Relaxed structures: P213 RhSi(110) on F-43m InP(110)

3 cells of RhSi(110) on 4 of InP(110), with [1-11] along [1-10]; the film is strained by +2.7% and +2.7% in the plane and −1.2% along its normal. The learned potential PET-MAD placed the film on the substrate, for up to three pairs of terminations. DFT then relaxed up to 6 Å on each side of the interface, with the rest of the substrate held and the rest of the film rigid, and the same atoms of each slab alone.

The interface (44 In, 44 P, 48 Rh and 48 Si atoms), relaxed in r2SCAN+rVV10:
184
Lattice="8.3241 0 0 0 11.772 0 0 0 50.4" pbc="T T F"
P 2.079 4.235 7.697
P 6.241 4.235 7.697
P 2.079 10.121 7.697
P 6.241 10.121 7.697
In 4.16 5.468 8.358
In 8.322 5.468 8.358
In 4.16 11.354 8.358
In 8.322 11.354 8.358
In 2.084 2.93 9.917
In 6.246 2.93 9.917
In 2.084 8.816 9.917
In 6.246 8.816 9.917
P 0.002 1.466 10.017
P 4.164 1.466 10.017
P 0.002 7.352 10.017
P 4.164 7.352 10.017
P 2.082 4.383 12.051
P 6.244 4.383 12.051
In 0.002 5.865 12.111
In 4.164 5.865 12.111
P 2.082 10.269 12.051
P 6.244 10.269 12.051
In 0.002 11.752 12.111
In 4.164 11.752 12.111
P 0 1.472 14.157
P 4.162 1.472 14.157
In 2.081 2.943 14.157
In 6.243 2.943 14.157
P 0 7.358 14.157
P 4.162 7.358 14.157
In 2.081 8.829 14.157
In 6.243 8.829 14.157
In 0 0 16.238
In 4.162 0 16.238
P 2.081 4.415 16.238
P 6.243 4.415 16.238
In 0 5.886 16.238
In 4.162 5.886 16.238
P 2.081 10.3 16.238
P 6.243 10.3 16.238
P 0 1.472 18.319
P 4.162 1.472 18.319
In 2.081 2.943 18.319
In 6.243 2.943 18.319
P 0 7.358 18.319
P 4.162 7.358 18.319
In 2.081 8.829 18.319
In 6.243 8.829 18.319
In 0 0 20.4
In 4.162 0 20.4
P 2.081 4.415 20.4
P 6.243 4.415 20.4
In 0 5.886 20.4
In 4.162 5.886 20.4
P 2.081 10.3 20.4
P 6.243 10.3 20.4
P 0 1.472 22.481
P 4.162 1.472 22.481
In 2.081 2.943 22.481
In 6.243 2.943 22.481
P 0 7.358 22.481
P 4.162 7.358 22.481
In 2.081 8.829 22.481
In 6.243 8.829 22.481
P 2.078 4.478 24.502
In 8.278 5.879 24.526
P 2.064 10.314 24.54
In 4.186 11.707 24.512
In 8.299 0.011 24.584
P 6.242 4.368 24.635
In 4.205 5.882 24.558
P 6.264 10.254 24.609
In 2.082 2.883 26.443
P 4.204 1.495 26.502
P 0.009 7.321 26.603
P 4.148 7.397 26.624
In 2.043 8.832 26.602
P 8.314 1.49 26.662
In 6.249 8.812 26.738
In 6.253 2.976 26.833
P 2.252 4.263 28.595
In 0.055 5.677 28.555
In 4.253 5.906 28.632
P 2.075 10.363 28.611
In 3.77 0.487 28.746
In 0.064 0.213 28.89
P 6.604 10.157 28.904
P 6.282 4.347 29.004
Si 2.773 3.056 30.439
Si 8.24 7.308 30.508
Si 5.426 11.038 30.555
Si 1.764 9.666 30.787
Rh 1.935 5.572 30.872
Rh 4.65 1.587 30.977
Rh 7.599 9.47 31.042
Si 7.234 1.731 31.062
Si 4.409 5.771 31.294
Rh 6.347 4.029 31.458
Rh 0.71 0.15 31.615
Rh 3.458 8 31.666
Rh 0.875 2.986 31.867
Rh 3.576 10.809 31.94
Rh 6.351 6.949 31.957
Si 8.277 5.253 32.314
Si 2.671 1.311 32.452
Rh 3.619 3.812 32.535
Si 5.453 9.182 32.493
Rh 0.754 7.653 32.633
Rh 6.323 11.669 32.599
Si 5.489 2.347 33.132
Si 2.63 6.21 33.122
Si 8.248 10.187 33.179
Si 8.231 1.318 33.547
Si 5.527 5.19 33.537
Si 2.678 9.142 33.563
Si 1.693 3.618 34.13
Rh 7.498 3.631 34.093
Rh 4.712 7.514 34.193
Si 7.225 7.521 34.198
Rh 1.939 11.461 34.163
Si 4.452 11.472 34.199
Rh 3.515 2.106 34.843
Rh 0.764 5.997 34.869
Rh 6.306 9.949 34.86
Rh 6.277 1.115 35.101
Rh 3.528 4.995 35.07
Rh 0.741 8.934 35.111
Rh 0.731 1.74 35.753
Si 5.479 3.366 35.76
Rh 6.28 5.663 35.753
Si 2.704 7.29 35.76
Rh 3.506 9.588 35.753
Si 8.254 11.214 35.76
Si 2.684 0.376 36.357
Si 8.233 4.3 36.357
Si 5.459 8.224 36.357
Si 2.657 3.303 36.8
Si 8.206 7.226 36.8
Si 5.431 11.15 36.8
Rh 4.802 1.68 37.404
Si 7.242 1.664 37.398
Rh 2.028 5.604 37.404
Si 4.468 5.588 37.398
Si 1.693 9.512 37.398
Rh 7.577 9.528 37.404
Rh 0.727 0.179 38.113
Rh 6.277 4.103 38.113
Rh 3.502 8.027 38.113
Rh 0.709 3.111 38.23
Rh 6.258 7.035 38.23
Rh 3.483 10.959 38.23
Si 2.74 1.413 39.006
Rh 3.488 3.694 39.002
Si 8.29 5.338 39.006
Rh 0.713 7.618 39.002
Si 5.515 9.261 39.006
Rh 6.263 11.542 39.002
Si 5.458 2.314 39.614
Si 2.684 6.238 39.614
Si 8.233 10.162 39.614
Si 8.302 1.411 40.042
Si 5.528 5.335 40.042
Si 2.753 9.259 40.042
Rh 7.584 3.686 40.554
Rh 4.81 7.61 40.554
Rh 2.035 11.534 40.554
Si 1.83 3.674 40.891
Si 7.38 7.598 40.891
Si 4.605 11.522 40.891
Rh 3.647 2.075 41.384
Rh 0.872 5.999 41.384
Rh 6.422 9.923 41.384
Rh 6.406 1.218 41.478
Rh 3.632 5.142 41.478
Rh 0.857 9.066 41.478
Si 5.495 3.471 42.054
Si 2.721 7.395 42.054
Si 8.27 11.319 42.054
Rh 0.866 1.831 42.186
Rh 6.415 5.755 42.186
Rh 3.64 9.679 42.186
Si 2.76 0.262 42.728
Si 8.31 4.186 42.728
Si 5.535 8.11 42.728

The strained slab of P213 RhSi(110) alone (48 Rh and 48 Si atoms), relaxed in r2SCAN+rVV10:
96
Lattice="8.3241 0 0 0 11.772 0 0 0 25.6" pbc="T T F"
Si 2.759 3.225 6.655
Si 8.308 7.149 6.655
Si 5.533 11.073 6.655
Rh 4.642 1.613 7.206
Rh 1.867 5.537 7.206
Rh 7.417 9.461 7.206
Si 7.136 1.717 7.307
Si 4.361 5.641 7.307
Si 1.586 9.565 7.307
Rh 0.628 0.074 7.907
Rh 6.178 3.998 7.907
Rh 3.403 7.922 7.907
Rh 0.755 2.986 8.034
Rh 6.304 6.911 8.034
Rh 3.529 10.834 8.034
Si 2.612 1.293 8.544
Si 8.162 5.217 8.545
Si 5.387 9.141 8.545
Rh 3.478 3.749 8.837
Rh 0.704 7.673 8.837
Rh 6.253 11.597 8.837
Si 5.406 2.259 9.348
Si 2.631 6.183 9.348
Si 8.181 10.107 9.348
Si 8.229 1.337 9.763
Si 5.454 5.261 9.763
Si 2.68 9.185 9.763
Si 1.66 3.593 10.393
Rh 7.546 3.624 10.39
Rh 4.771 7.548 10.391
Si 7.209 7.517 10.393
Si 4.434 11.441 10.393
Rh 1.997 11.473 10.39
Rh 3.541 2.11 11.103
Rh 0.766 6.034 11.103
Rh 6.316 9.958 11.103
Rh 6.302 1.104 11.319
Rh 3.527 5.028 11.319
Rh 0.753 8.952 11.319
Rh 0.741 1.739 11.978
Si 5.49 3.366 11.985
Rh 6.291 5.663 11.978
Si 2.715 7.29 11.985
Rh 3.516 9.587 11.978
Si 8.264 11.214 11.985
Si 2.695 0.375 12.582
Si 8.244 4.299 12.582
Si 5.469 8.223 12.582
Si 2.667 3.302 13.025
Si 8.217 7.226 13.025
Si 5.442 11.15 13.025
Rh 4.813 1.68 13.629
Si 7.253 1.664 13.623
Rh 2.038 5.604 13.629
Si 4.478 5.588 13.623
Si 1.704 9.512 13.623
Rh 7.588 9.528 13.629
Rh 0.738 0.179 14.338
Rh 6.287 4.103 14.338
Rh 3.513 8.027 14.338
Rh 0.719 3.111 14.455
Rh 6.269 7.035 14.455
Rh 3.494 10.959 14.455
Si 2.751 1.413 15.231
Rh 3.498 3.693 15.227
Si 8.3 5.337 15.231
Rh 0.724 7.617 15.227
Si 5.526 9.261 15.231
Rh 6.273 11.541 15.227
Si 5.469 2.314 15.839
Si 2.694 6.238 15.839
Si 8.244 10.162 15.839
Si 8.313 1.411 16.267
Si 5.538 5.335 16.267
Si 2.764 9.258 16.267
Rh 7.595 3.686 16.779
Rh 4.82 7.61 16.779
Rh 2.046 11.534 16.779
Si 1.841 3.674 17.116
Si 7.39 7.598 17.116
Si 4.616 11.522 17.116
Rh 3.658 2.075 17.609
Rh 0.883 5.999 17.609
Rh 6.432 9.923 17.609
Rh 6.417 1.218 17.703
Rh 3.642 5.142 17.703
Rh 0.867 9.066 17.703
Si 5.506 3.471 18.279
Si 2.731 7.395 18.279
Si 8.281 11.319 18.279
Rh 0.876 1.83 18.411
Rh 6.426 5.754 18.411
Rh 3.651 9.678 18.411
Si 2.771 0.261 18.953
Si 8.32 4.185 18.953
Si 5.545 8.109 18.953
